Relaxed surfaces of Ce3Rh4 (R-3)

Miller indices refer to the conventional cell with roughly a = 13.0 Å, c = 5.7 Å. A slab's termination, or an adsorbate's site, needn't be the most stable one. Unless it was free, the lattice is the bulk crystal's, which may come from another functional.

A (4-3-11) slab with O added as an adsorbate (24 Ce, 1 O and 32 Rh atoms), relaxed in RPBE with the first 28 atoms held:
57
Lattice="8.5108 0 0 -0.9749 12.2223 0 0 0 26.4913" pbc="T T F"
Rh 6.073 12.121 6.915
Ce 4.828 5.31 7.194
Rh 4.214 7.458 7.445
Ce 1.895 11.465 7.625
Ce 6.355 9.961 7.82
Ce 0.423 3.248 7.929
Rh 2.598 2.726 8.105
Rh 0.864 0.277 8.28
Rh 5.307 3.302 8.305
Ce 1.082 7.558 8.282
Rh 3.276 9.761 8.603
Rh 7.377 5.041 8.84
Rh 6.887 7.727 8.912
Rh 2.509 5.473 9.135
Ce 5.874 0.624 9.214
Rh 0.277 9.904 9.619
Rh 2.864 0.837 10.19
Rh 7.36 2.632 10.361
Ce 4.401 7.225 10.469
Rh 5.615 10.539 10.755
Ce 0.519 5.195 10.949
Ce 3.966 3.402 11.009
Rh 1.64 7.878 11.136
Ce 0.289 0.132 11.262
Ce 2.762 10.562 11.322
Rh 6.176 5.218 11.517
Ce 7.39 8.531 11.803
Rh 5.406 0.903 11.91
Rh 1.321 2.587 12.077
Rh 2.969 5.674 12.489
Rh 4.649 8.772 13.052
Ce 6.928 2.851 13.185
Rh 0.482 10.51 13.258
Rh -0.344 6.143 13.596
Ce 5.715 11.254 13.737
Ce 3.14 0.858 13.804
Ce 1.935 8.04 13.946
Ce 5.404 6.191 14.031
Rh 4.222 3.596 14.069
Rh 0.224 0.874 14.39
Ce 1.379 4.013 14.402
Rh 3.142 10.744 14.803
Rh 7.217 8.544 15.038
Rh 5.501 1.475 15.5
Rh 6.809 4.107 15.721
Rh 3.089 6.031 15.677
Ce 0.18 10.718 16.162
Rh 2.24 1.775 16.376
Ce 4.804 8.709 16.398
Rh 5.866 11.388 16.409
Ce -0.111 6.559 16.546
Ce 4.227 3.852 16.835
Ce 7.932 1.797 16.886
Rh 2.57 8.56 16.869
Rh 0.913 4.466 17.023
Ce 3.157 12.039 17.39
O 1.704 10.527 17.778

A (4-3-11) slab with O added as an adsorbate (24 Ce, 1 O and 32 Rh atoms), relaxed in RPBE with the first 28 atoms held:
57
Lattice="8.5108 0 0 -0.9749 12.2223 0 0 0 26.4913" pbc="T T F"
Rh 6.073 12.121 6.915
Ce 4.828 5.31 7.194
Rh 4.214 7.458 7.445
Ce 1.895 11.465 7.625
Ce 6.355 9.961 7.82
Ce 0.423 3.248 7.929
Rh 2.598 2.726 8.105
Rh 0.864 0.277 8.28
Rh 5.307 3.302 8.305
Ce 1.082 7.558 8.282
Rh 3.276 9.761 8.603
Rh 7.377 5.041 8.84
Rh 6.887 7.727 8.912
Rh 2.509 5.473 9.135
Ce 5.874 0.624 9.214
Rh 0.277 9.904 9.619
Rh 2.864 0.837 10.19
Rh 7.36 2.632 10.361
Ce 4.401 7.225 10.469
Rh 5.615 10.539 10.755
Ce 0.519 5.195 10.949
Ce 3.966 3.402 11.009
Rh 1.64 7.878 11.136
Ce 0.289 0.132 11.262
Ce 2.762 10.562 11.322
Rh 6.176 5.218 11.517
Ce 7.39 8.531 11.803
Rh 5.406 0.903 11.91
Rh 1.353 2.588 12.126
Rh 2.984 5.671 12.456
Ce 7 2.899 13.076
Rh 4.635 8.82 13.093
Rh 0.42 10.559 13.325
Rh -0.345 6.151 13.605
Ce 5.726 11.236 13.69
Ce 3.065 0.865 13.782
Ce 1.947 8.041 13.933
Rh 4.238 3.637 14.024
Ce 5.409 6.224 14.083
Rh 0.098 0.899 14.523
Ce 1.426 4.022 14.484
Rh 3.037 10.826 14.905
Rh 5.585 1.408 15.016
Rh 7.214 8.608 15.03
Rh 6.822 4.092 15.622
Rh 3.076 5.971 15.667
Ce 0.087 10.786 16.063
Rh 5.78 11.495 16.449
Ce 4.746 8.878 16.452
Rh 2.194 1.605 16.555
Ce -0.097 6.58 16.564
Rh 2.487 8.553 16.713
Ce 4.343 3.799 16.947
Rh 0.816 4.449 17.067
Ce 7.461 1.898 17.178
Ce 4.186 0.336 17.309
O 5.35 2.192 18.107

A (4-3-11) slab (24 Ce and 32 Rh atoms), relaxed in RPBE with the first 28 atoms held:
56
Lattice="8.5108 0 0 -0.9749 12.2223 0 0 0 26.4913" pbc="T T F"
Rh 6.073 12.121 6.915
Ce 4.828 5.31 7.194
Rh 4.214 7.458 7.445
Ce 1.895 11.465 7.625
Ce 6.355 9.961 7.82
Ce 0.423 3.248 7.929
Rh 2.598 2.726 8.105
Rh 0.864 0.277 8.28
Rh 5.307 3.302 8.305
Ce 1.082 7.558 8.282
Rh 3.276 9.761 8.603
Rh 7.377 5.041 8.84
Rh 6.887 7.727 8.912
Rh 2.509 5.473 9.135
Ce 5.874 0.624 9.214
Rh 0.277 9.904 9.619
Rh 2.864 0.837 10.19
Rh 7.36 2.632 10.361
Ce 4.401 7.225 10.469
Rh 5.615 10.539 10.755
Ce 0.519 5.195 10.949
Ce 3.966 3.402 11.009
Rh 1.64 7.878 11.136
Ce 0.289 0.132 11.262
Ce 2.762 10.562 11.322
Rh 6.176 5.218 11.517
Ce 7.39 8.531 11.803
Rh 5.406 0.903 11.91
Rh 1.319 2.574 12.085
Rh 3.011 5.675 12.475
Ce 6.988 2.903 13.138
Rh 4.646 8.787 13.081
Rh 0.403 10.538 13.262
Rh -0.31 6.143 13.616
Ce 5.674 11.246 13.746
Ce 3.143 0.888 13.756
Ce 1.949 8.008 13.935
Rh 4.299 3.606 14.042
Ce 5.447 6.213 14.053
Rh 0.178 0.901 14.434
Ce 1.447 4.021 14.423
Rh 2.975 10.651 14.879
Rh 7.235 8.595 15.02
Rh 5.65 1.501 15.4
Rh 6.889 4.125 15.721
Rh 3.161 5.933 15.753
Ce 0.213 10.746 16.041
Rh 2.304 1.681 16.41
Ce 4.832 8.753 16.443
Rh 6.04 11.433 16.453
Ce -0.084 6.586 16.563
Ce 4.316 3.876 16.837
Rh 2.589 8.506 16.803
Ce 8.045 1.844 16.969
Rh 0.967 4.469 17.047
Ce 3.366 12.199 17.113

A (11-20) slab with Ce4Rh2 beyond the crystal's formula (22 Ce and 26 Rh atoms), relaxed in r2SCAN:
48
Lattice="8.3825 0 0 -3.2202 10.1573 0 0 0 27.0048" pbc="T T F"
Ce 1.336 8.169 7.912
Rh -0.619 9.37 8.408
Ce 3.739 2.042 8.785
Ce 6.018 7.069 8.895
Rh 0.867 1.179 9.106
Rh 2.881 6.916 9.102
Ce 0.873 4.559 9.231
Ce 7.226 0.174 9.331
Rh 5.617 2.52 10.127
Rh -1.372 4.845 10.216
Rh 0.005 7.308 10.243
Rh 1.422 10.018 10.275
Rh 2.221 2.731 11.053
Ce 4.044 4.853 11.088
Rh 4.824 7.853 11.133
Ce -1.482 9.78 11.273
Ce -0.402 2.811 11.927
Ce 2.149 8.024 11.898
Rh 1.121 5.323 12.054
Rh 6.945 0.353 12.255
Ce -1.377 6.464 12.731
Ce 4.404 1.509 12.782
Rh 5.572 3.95 13.382
Rh 3.701 6.239 13.436
Rh 1.2 1.128 13.623
Rh -0.148 8.997 13.569
Ce 2.369 3.57 14.223
Ce 4.929 8.772 14.274
Rh -0.173 4.726 14.75
Rh 2.431 9.913 14.95
Ce 7.175 2.267 15.078
Ce 1.403 7.212 15.107
Ce 5.034 5.456 15.731
Ce 2.728 0.226 15.916
Rh -1.271 7.383 15.872
Rh 4.552 2.347 15.951
Rh 2.13 5.218 16.729
Rh 8.145 0.234 16.789
Rh 3.547 7.928 16.761
Rh 1.155 2.559 16.877
Ce -0.454 4.904 17.674
Ce 5.899 0.52 17.774
Rh 5.906 3.899 17.899
Rh 0.671 8.32 17.903
Ce -2.466 8.167 18.11
Ce 3.033 3.036 18.219
Rh 4.171 5.866 18.596
Ce 2.217 7.067 19.092

A (11-20) slab with Ce3 beyond the crystal's formula (12 Ce and 12 Rh atoms), relaxed in r2SCAN:
24
Lattice="5.697 0 0 1.899 7.4728 0 0 0 27.0048" pbc="T T F"
Ce 5.4 4.33 8.134
Ce 2.497 1.596 8.607
Rh 5.524 6.888 9.103
Ce 2.57 5.867 9.582
Rh 1.036 3.478 10.161
Rh 3.849 3.465 10.177
Ce 5.155 1.224 11.127
Rh 2.225 0.855 11.196
Ce 5.246 5.592 11.823
Rh 2.298 6.217 12.292
Ce 2.401 3.306 12.785
Rh 5.38 3.192 13.276
Rh 4.115 0.545 13.729
Ce 1.397 0.431 14.22
Rh 3.399 4.992 14.713
Ce 6.148 5.617 15.182
Rh 1.573 2.881 15.809
Ce 4.34 2.513 15.878
Rh 2.762 0.259 16.844
Rh 5.646 0.271 16.828
Ce 3.127 5.342 17.423
Rh 5.87 4.321 17.902
Ce 1.301 2.14 18.398
Ce 5.994 6.879 18.871

A (11-20) slab with Ce5 beyond the crystal's formula (26 Ce and 28 Rh atoms), relaxed in r2SCAN:
54
Lattice="5.697 0 0 -1.899 14.9455 0 0 0 30.0417" pbc="T T F"
Ce 5.27 0.091 7.963
Rh -0.306 14.066 8.427
Ce -0.376 4.81 9.542
Rh 5.175 2.117 9.64
Ce 1.556 11.971 9.688
Ce 2.284 1.933 9.814
Ce 4.268 9.488 10.335
Rh 1.887 14.528 10.38
Rh -0.082 6.943 10.48
Ce -1.236 13.652 10.988
Ce 2.497 5.981 11.261
Rh 3.745 3.617 11.638
Rh 0.948 3.607 11.687
Rh 2.916 11.237 11.854
Rh 0.05 11.258 11.881
Rh 2.245 0.926 12.568
Ce 5.154 1.375 12.627
Rh 4.093 8.142 12.598
Ce 1.358 8.844 12.611
Ce -0.51 5.509 13.362
Ce 1.442 13.295 13.377
Rh -1.485 13.59 13.719
Rh 2.137 6.263 13.953
Ce 2.398 3.315 14.252
Ce 4.313 10.714 14.384
Rh 1.567 10.731 14.789
Rh -0.192 3.08 14.982
Rh 0.192 8.129 15.06
Rh 4.13 0.478 15.253
Ce 1.384 0.495 15.658
Ce 3.299 7.895 15.79
Rh 3.56 4.947 16.089
Rh -0.414 12.565 16.322
Ce 0.51 5.7 16.679
Ce 2.356 12.86 16.665
Ce 4.339 2.366 17.43
Rh 1.604 3.067 17.444
Ce 0.543 9.834 17.415
Rh 3.452 10.283 17.474
Rh 0.882 14.918 18.187
Rh 3.748 14.896 18.161
Rh -0.948 7.602 18.354
Rh 1.952 7.592 18.404
Ce 3.2 5.228 18.78
Ce -0.663 12.502 19.054
Rh 0.082 4.266 19.562
Ce 1.429 1.721 19.706
Rh 1.911 11.627 19.662
Ce 3.413 9.276 20.228
Rh 0.522 9.092 20.402
Ce 2.242 14.184 20.353
Ce 0.376 6.399 20.5
Rh 4.104 12.089 21.614
Ce 0.427 11.118 22.079

A (11-20) slab with Ce2Rh2 beyond the crystal's formula (14 Ce and 18 Rh atoms), relaxed in r2SCAN:
32
Lattice="5.697 0 0 1.899 7.4728 0 0 0 30.0417" pbc="T T F"
Ce 6.512 6.665 8.1
Rh 3.751 6.134 8.564
Ce 4.556 3.82 8.922
Rh 1.506 4.398 9.014
Ce 1.844 1.416 9.787
Rh 4.728 1.03 9.861
Rh 5.401 6.081 10.93
Ce 2.475 5.828 11.279
Rh 3.567 3.311 11.484
Rh 6.419 3.385 11.507
Rh 2.163 0.865 12.568
Ce 5.145 1.38 12.712
Ce 5.235 5.503 13.385
Rh 2.355 6.288 13.864
Ce 2.373 3.287 14.109
Rh 3.998 0.594 14.99
Rh 5.497 3.142 15.052
Ce 1.425 0.45 15.933
Rh 3.342 4.921 16.178
Ce 6.159 5.707 16.657
Ce 4.35 2.356 17.33
Rh 1.635 2.871 17.474
Rh 3.076 0.352 18.535
Rh 0.231 0.425 18.558
Ce 3.222 5.381 18.763
Rh 5.993 5.129 19.112
Rh 4.767 2.706 20.181
Ce 1.954 2.32 20.255
Rh 4.191 6.812 21.027
Ce 6.837 7.39 21.12
Rh 1.946 5.076 21.477
Ce 4.882 4.544 21.942

A (11-20) slab with CO added as an adsorbate (1 C, 24 Ce, 1 O and 32 Rh atoms), relaxed in RPBE with the first 28 atoms held:
58
Lattice="-3.852 7.5892 0 -7.704 -7.5892 0 0 0 28.2001" pbc="T T F"
Rh -6.987 1.85 7.116
Rh -1.209 1.85 7.116
Ce -6.208 -5.982 7.212
Ce -4.282 1.607 7.212
Rh -7.808 -3.063 7.412
Ce -10.096 -2.565 7.435
Ce -4.318 -2.565 7.435
Rh -5.882 4.526 7.412
Rh -8.677 -0.193 8.212
Rh -2.899 -0.193 8.212
Rh -5.798 -0.586 8.295
Rh -3.872 7.003 8.295
Ce -7.134 2.259 9.525
Ce -1.356 2.259 9.525
Rh -6.132 -4.546 9.618
Rh -4.206 3.043 9.618
Ce -7.199 -1.979 10.129
Ce -5.273 5.611 10.129
Rh -10.014 -2.429 10.517
Rh -4.236 -2.429 10.517
Ce -10.136 0.396 11.042
Ce -4.358 0.396 11.042
Rh -7.32 0.508 11.627
Rh -1.542 0.508 11.627
Rh -8.088 -4.302 12.003
Rh -6.162 3.287 12.003
Ce -5.273 -4.191 12.588
Ce -3.347 3.398 12.588
Rh -5.435 -1.32 12.972
Rh -3.434 6.314 12.999
Ce -2.426 -1.967 13.551
Ce -8.169 -1.998 13.66
Rh -9.338 0.949 14.031
Rh -3.557 0.865 14.032
Ce -8.304 -6.239 14.131
Ce -6.396 1.366 14.131
Rh -2.107 3.382 15.322
Rh -5.021 3.504 15.259
Rh -6.911 -4.099 15.427
Rh -7.907 3.441 15.46
Ce -5.073 -1.616 15.686
Ce -3.232 5.885 15.678
Rh -2.084 -1.422 16.339
Rh -7.692 -1.495 16.57
Rh -6.5 1.125 16.881
Rh -0.769 1.074 16.886
Ce -9.414 1.324 16.943
Ce -3.654 1.425 16.92
Rh -3.836 4.219 17.791
Ce -8.603 -3.852 17.898
Ce -6.543 3.794 17.883
Rh -5.732 -3.573 18.028
Rh -9.791 -1.132 18.522
Rh -4.019 -1.06 18.49
Ce -6.329 -0.764 18.956
Ce -4.414 6.819 18.953
C -5.665 -4.089 19.804
O -5.627 -4.407 20.941

A (11-20) slab with CO added as an adsorbate (1 C, 24 Ce, 1 O and 32 Rh atoms), relaxed in RPBE with the first 28 atoms held:
58
Lattice="-3.852 7.5892 0 -7.704 -7.5892 0 0 0 28.2001" pbc="T T F"
Rh -6.987 1.85 7.116
Rh -1.209 1.85 7.116
Ce -6.208 -5.982 7.212
Ce -4.282 1.607 7.212
Rh -7.808 -3.063 7.412
Ce -10.096 -2.565 7.435
Ce -4.318 -2.565 7.435
Rh -5.882 4.526 7.412
Rh -8.677 -0.193 8.212
Rh -2.899 -0.193 8.212
Rh -5.798 -0.586 8.295
Rh -3.872 7.003 8.295
Ce -7.134 2.259 9.525
Ce -1.356 2.259 9.525
Rh -6.132 -4.546 9.618
Rh -4.206 3.043 9.618
Ce -7.199 -1.979 10.129
Ce -5.273 5.611 10.129
Rh -10.014 -2.429 10.517
Rh -4.236 -2.429 10.517
Ce -10.136 0.396 11.042
Ce -4.358 0.396 11.042
Rh -7.32 0.508 11.627
Rh -1.542 0.508 11.627
Rh -8.088 -4.302 12.003
Rh -6.162 3.287 12.003
Ce -5.273 -4.191 12.588
Ce -3.347 3.398 12.588
Rh -5.375 -1.278 12.966
Rh -3.398 6.331 13.019
Ce -2.449 -1.949 13.412
Ce -8.219 -1.908 13.498
Rh -3.552 0.917 14.103
Rh -9.307 0.884 14.185
Ce -6.368 1.359 14.22
Ce -8.284 -6.278 14.275
Rh -6.837 -4.01 15.161
Rh -2.036 3.444 15.227
Rh -4.927 3.517 15.272
Rh -7.797 3.462 15.361
Ce -5.166 -1.61 15.68
Ce -3.304 5.893 15.762
Rh -2.322 -1.391 15.889
Rh -7.941 -1.316 16.144
Ce -9.339 1.463 16.956
Ce -3.662 1.512 16.976
Rh -0.836 0.727 17.126
Rh -6.463 1.031 17.128
Ce -8.414 -3.884 17.711
Rh -5.75 -3.276 17.79
Rh -3.556 4.205 17.838
Ce -6.48 3.944 17.878
Rh -2.958 -0.904 18.488
Rh -9.486 -1.123 18.568
Ce -6.383 -0.893 18.943
Ce -3.996 6.806 19.195
C -3.74 -0.747 20.147
O -4.497 -0.628 21.071

A (11-20) slab with CO added as an adsorbate (1 C, 24 Ce, 1 O and 32 Rh atoms), relaxed in RPBE with the first 28 atoms held:
58
Lattice="-3.852 7.5892 0 -7.704 -7.5892 0 0 0 28.2001" pbc="T T F"
Rh -6.987 1.85 7.116
Rh -1.209 1.85 7.116
Ce -6.208 -5.982 7.212
Ce -4.282 1.607 7.212
Rh -7.808 -3.063 7.412
Ce -10.096 -2.565 7.435
Ce -4.318 -2.565 7.435
Rh -5.882 4.526 7.412
Rh -8.677 -0.193 8.212
Rh -2.899 -0.193 8.212
Rh -5.798 -0.586 8.295
Rh -3.872 7.003 8.295
Ce -7.134 2.259 9.525
Ce -1.356 2.259 9.525
Rh -6.132 -4.546 9.618
Rh -4.206 3.043 9.618
Ce -7.199 -1.979 10.129
Ce -5.273 5.611 10.129
Rh -10.014 -2.429 10.517
Rh -4.236 -2.429 10.517
Ce -10.136 0.396 11.042
Ce -4.358 0.396 11.042
Rh -7.32 0.508 11.627
Rh -1.542 0.508 11.627
Rh -8.088 -4.302 12.003
Rh -6.162 3.287 12.003
Ce -5.273 -4.191 12.588
Ce -3.347 3.398 12.588
Rh -5.373 -1.278 12.962
Rh -3.406 6.331 13.016
Ce -2.448 -1.945 13.408
Ce -8.221 -1.91 13.496
Rh -3.549 0.913 14.108
Rh -9.315 0.885 14.195
Ce -6.368 1.36 14.222
Ce -8.283 -6.273 14.283
Rh -6.833 -4.008 15.189
Rh -2.034 3.443 15.232
Rh -4.922 3.519 15.265
Rh -7.791 3.46 15.355
Ce -5.162 -1.613 15.664
Ce -3.31 5.896 15.75
Rh -2.335 -1.419 15.926
Rh -7.959 -1.298 16.121
Ce -9.351 1.465 16.96
Ce -3.659 1.503 16.985
Rh -0.862 0.713 17.137
Rh -6.465 1.008 17.142
Ce -8.407 -3.866 17.7
Rh -5.694 -3.232 17.811
Rh -3.564 4.2 17.83
Ce -6.464 3.923 17.884
Rh -9.501 -1.12 18.55
Rh -3.047 -0.938 18.527
Ce -6.353 -0.896 18.915
Ce -4.024 6.796 19.171
C -3.561 -0.771 20.293
O -4.015 -0.663 21.383

A (41-50) slab with CO added as an adsorbate (1 C, 48 Ce, 1 O and 64 Rh atoms), relaxed in RPBE with the first 56 atoms held:
114
Lattice="11.5561 0 0 -1.926 20.0792 0 0 0 25.2004" pbc="T T F"
Ce -0.338 18.341 6.799
Ce 5.44 18.341 6.799
Ce 2.168 5.021 6.863
Ce 7.946 5.021 6.863
Rh 2.685 17.948 6.931
Rh 8.463 17.948 6.931
Rh 2.771 0.17 7.194
Rh 8.549 0.17 7.194
Rh 5.13 5.554 7.259
Rh 10.909 5.554 7.259
Rh -0.017 0.776 7.465
Rh 5.761 0.776 7.465
Ce 4.26 13.092 7.637
Ce 10.038 13.092 7.637
Ce 4.704 7.891 7.693
Ce 10.482 7.891 7.693
Rh 1.346 12.845 7.663
Rh 7.124 12.845 7.663
Rh 4.192 15.665 7.948
Rh 9.97 15.665 7.948
Rh 1.804 7.251 8.186
Rh 7.582 7.251 8.186
Ce 4.568 2.541 8.296
Ce 10.346 2.541 8.296
Rh 1.862 2.921 8.296
Rh 7.64 2.921 8.296
Ce 1.344 15.201 8.358
Ce 7.122 15.201 8.358
Rh 4.469 10.301 9.055
Rh 10.247 10.301 9.055
Ce 1.574 10.36 9.161
Ce 7.352 10.36 9.161
Ce 2.478 18.391 9.291
Ce 8.256 18.391 9.291
Rh 3.468 5.202 9.499
Rh 9.246 5.202 9.499
Rh -0.384 17.667 9.634
Rh 5.394 17.667 9.634
Ce 1.421 0.448 10.129
Ce 7.199 0.448 10.129
Ce 0.506 5.289 10.087
Ce 6.284 5.289 10.087
Rh 0 12.908 10.108
Rh 2.889 12.908 10.108
Rh 5.778 12.908 10.108
Rh 8.667 12.908 10.108
Rh 0.384 8.149 10.583
Rh 6.162 8.149 10.583
Rh 4.236 0.534 10.718
Rh 10.014 0.534 10.718
Ce 3.347 7.682 10.952
Ce 9.125 7.682 10.952
Ce -1.421 15.301 10.972
Ce 4.358 15.301 10.972
Rh 1.542 15.854 11.192
Rh 7.32 15.854 11.192
Rh 0.407 2.717 11.247
Rh 6.19 2.703 11.263
Ce 3.391 3.371 11.738
Ce 9.17 3.359 11.731
Ce 4.593 10.878 11.704
Ce 10.359 10.875 11.704
Rh 3.455 18.007 11.84
Rh 9.234 18.002 11.836
Rh 7.697 10.202 12.135
Rh 1.93 10.179 12.151
Rh 7.763 5.748 12.456
Rh 4.857 5.768 12.503
Ce 1.569 13.191 12.474
Ce 7.347 13.205 12.477
Rh 1.948 5.724 12.615
Rh 10.662 5.768 12.649
Ce 0.475 18.142 12.611
Ce 6.242 18.143 12.614
Rh 2.222 0.969 12.914
Rh 8.004 0.954 12.92
Rh 4.434 13.429 12.952
Rh 10.21 13.427 12.954
Ce 5.18 0.143 13.365
Ce 10.96 0.115 13.364
Ce 0.399 8.275 13.621
Ce 6.161 8.254 13.609
Rh 3.368 8.163 13.762
Rh 9.105 8.187 13.757
Ce 0.584 3.305 14.155
Ce 6.42 3.31 14.202
Rh 0.129 15.659 14.349
Ce 3.141 16.062 14.346
Ce 8.918 16.065 14.343
Rh 0.267 11.3 14.352
Rh 6.04 11.298 14.353
Rh 5.903 15.661 14.354
Rh 9.384 2.835 14.678
Rh 3.525 2.854 14.72
Rh 6.428 5.631 14.895
Ce 3.525 5.362 15.029
Ce 9.25 5.429 15.029
Ce 3.146 10.644 14.963
Ce 8.905 10.649 14.961
Rh 0.624 5.863 15.108
Rh 2.758 13.018 15.222
Rh 8.531 13.023 15.225
Rh 1.964 17.8 15.264
Rh 7.736 17.794 15.271
Rh -0.83 18.37 15.487
Rh 4.943 18.379 15.494
Rh 10.805 0.546 15.726
Rh 5.02 0.566 15.72
Ce -0.12 13.591 15.696
Ce 5.657 13.592 15.701
Ce 2.247 0.244 15.827
Ce 8.033 0.241 15.833
C 0.588 5.974 16.97
O 0.578 6.065 18.141

A (41-50) slab with CO added as an adsorbate (1 C, 48 Ce, 1 O and 64 Rh atoms), relaxed in RPBE with the first 56 atoms held:
114
Lattice="11.5561 0 0 -1.926 20.0792 0 0 0 25.2004" pbc="T T F"
Ce -0.338 18.341 6.799
Ce 5.44 18.341 6.799
Ce 2.168 5.021 6.863
Ce 7.946 5.021 6.863
Rh 2.685 17.948 6.931
Rh 8.463 17.948 6.931
Rh 2.771 0.17 7.194
Rh 8.549 0.17 7.194
Rh 5.13 5.554 7.259
Rh 10.909 5.554 7.259
Rh -0.017 0.776 7.465
Rh 5.761 0.776 7.465
Ce 4.26 13.092 7.637
Ce 10.038 13.092 7.637
Ce 4.704 7.891 7.693
Ce 10.482 7.891 7.693
Rh 1.346 12.845 7.663
Rh 7.124 12.845 7.663
Rh 4.192 15.665 7.948
Rh 9.97 15.665 7.948
Rh 1.804 7.251 8.186
Rh 7.582 7.251 8.186
Ce 4.568 2.541 8.296
Ce 10.346 2.541 8.296
Rh 1.862 2.921 8.296
Rh 7.64 2.921 8.296
Ce 1.344 15.201 8.358
Ce 7.122 15.201 8.358
Rh 4.469 10.301 9.055
Rh 10.247 10.301 9.055
Ce 1.574 10.36 9.161
Ce 7.352 10.36 9.161
Ce 2.478 18.391 9.291
Ce 8.256 18.391 9.291
Rh 3.468 5.202 9.499
Rh 9.246 5.202 9.499
Rh -0.384 17.667 9.634
Rh 5.394 17.667 9.634
Ce 1.421 0.448 10.129
Ce 7.199 0.448 10.129
Ce 0.506 5.289 10.087
Ce 6.284 5.289 10.087
Rh 0 12.908 10.108
Rh 2.889 12.908 10.108
Rh 5.778 12.908 10.108
Rh 8.667 12.908 10.108
Rh 0.384 8.149 10.583
Rh 6.162 8.149 10.583
Rh 4.236 0.534 10.718
Rh 10.014 0.534 10.718
Ce 3.347 7.682 10.952
Ce 9.125 7.682 10.952
Ce -1.421 15.301 10.972
Ce 4.358 15.301 10.972
Rh 1.542 15.854 11.192
Rh 7.32 15.854 11.192
Rh 6.184 2.711 11.247
Rh 0.441 2.683 11.271
Ce 3.391 3.364 11.712
Ce 9.204 3.365 11.738
Ce 4.586 10.853 11.705
Ce 10.378 10.853 11.705
Rh 9.234 18.012 11.834
Rh 3.453 18.023 11.863
Rh 1.933 10.163 12.149
Rh 7.734 10.139 12.17
Rh 2.021 5.702 12.469
Rh 7.79 5.727 12.489
Ce 1.571 13.171 12.469
Ce 7.348 13.154 12.46
Rh 4.893 5.768 12.572
Rh 10.688 5.757 12.569
Ce 0.489 18.147 12.612
Ce 6.228 18.152 12.611
Rh 4.427 13.397 12.937
Rh 10.205 13.396 12.93
Rh 2.261 0.943 12.973
Rh 7.976 1.004 12.964
Ce 10.946 0.136 13.36
Ce 5.186 0.204 13.364
Ce 0.38 8.209 13.628
Ce 6.183 8.222 13.608
Rh 9.149 8.102 13.815
Rh 3.34 8.152 13.795
Ce 6.395 3.39 14.143
Ce 0.739 3.278 14.225
Rh 0.255 11.27 14.34
Rh 6.047 11.27 14.344
Rh 0.114 15.627 14.312
Rh 5.882 15.635 14.303
Ce 3.134 16.032 14.345
Ce 8.869 16.016 14.304
Rh 9.388 2.84 14.761
Rh 3.729 2.588 14.883
Rh 0.8 5.602 14.935
Rh 6.476 5.694 14.96
Ce 3.127 10.615 14.961
Ce 8.926 10.596 14.967
Ce 9.355 5.284 15.058
Ce 3.551 5.444 15.077
Rh 2.754 12.987 15.215
Rh 8.536 12.977 15.204
Rh 7.714 17.767 15.24
Rh 1.968 17.776 15.258
Rh -0.874 18.261 15.46
Rh 4.909 18.349 15.469
Rh 10.785 0.496 15.733
Ce -0.132 13.591 15.675
Ce 5.659 13.555 15.672
Ce 8.027 0.209 15.846
Ce 2.181 0.12 15.875
Rh 5.041 0.374 15.98
C 4.641 2.232 16.669
O 4.761 2.816 17.714

A (4-3-11) slab with CO added as an adsorbate (1 C, 24 Ce, 1 O and 32 Rh atoms), relaxed in RPBE with the first 28 atoms held:
58
Lattice="8.5108 0 0 -0.9749 12.2223 0 0 0 26.4913" pbc="T T F"
Ce 3.329 12.154 6.847
Ce 8.03 1.857 7.045
Rh 0.962 4.481 6.959
Rh 2.587 8.478 7.111
Ce 4.285 3.841 7.19
Ce -0.134 6.599 7.461
Ce 4.815 8.728 7.537
Rh 6.011 11.432 7.538
Rh 2.309 1.61 7.584
Ce 0.184 10.753 7.973
Rh 3.154 5.908 8.229
Rh 6.872 4.166 8.255
Rh 5.594 1.527 8.544
Rh 7.192 8.605 9.011
Rh 2.955 10.596 9.099
Rh 0.234 0.855 9.601
Ce 1.425 4.019 9.551
Ce 5.422 6.191 9.987
Ce 1.93 8.011 9.959
Rh 4.255 3.534 10.085
Ce 5.606 11.28 10.211
Ce 3.134 0.851 10.271
Rh -0.281 6.195 10.466
Ce 7.016 2.881 10.752
Rh 0.49 10.51 10.86
Rh 4.504 8.715 11.031
Rh 2.948 5.706 11.47
Rh 1.391 2.697 11.91
Rh 5.431 0.908 11.942
Ce 7.477 8.596 12.226
Ce 2.653 10.578 12.697
Rh 6.306 5.676 12.839
Ce 0.323 0.142 12.859
Ce 0.583 5.211 12.889
Rh 1.764 7.856 12.939
Ce 4.153 3.564 13.071
Rh 5.504 10.414 13.285
Rh 7.146 2.775 13.385
Rh 3.026 0.784 13.584
Ce 4.436 7.376 13.605
Rh 0.475 9.759 14.602
Ce 5.803 0.577 14.651
Rh 2.622 5.453 14.837
Rh 7.15 7.521 15.066
Rh 7.686 4.808 15.223
Rh 3.467 9.719 15.523
Rh 1.323 0.103 15.71
Rh 3.022 2.606 15.758
Ce 0.776 3.057 15.83
Ce 1.247 7.387 15.855
Ce 6.6 9.901 15.956
Rh 5.803 2.981 16.261
Rh 7.281 0.612 16.598
Rh 4.489 7.392 16.615
Ce 2.254 11.383 16.633
Ce 5.072 5.225 16.738
C 6.009 1.72 17.84
O 5.714 1.657 18.997
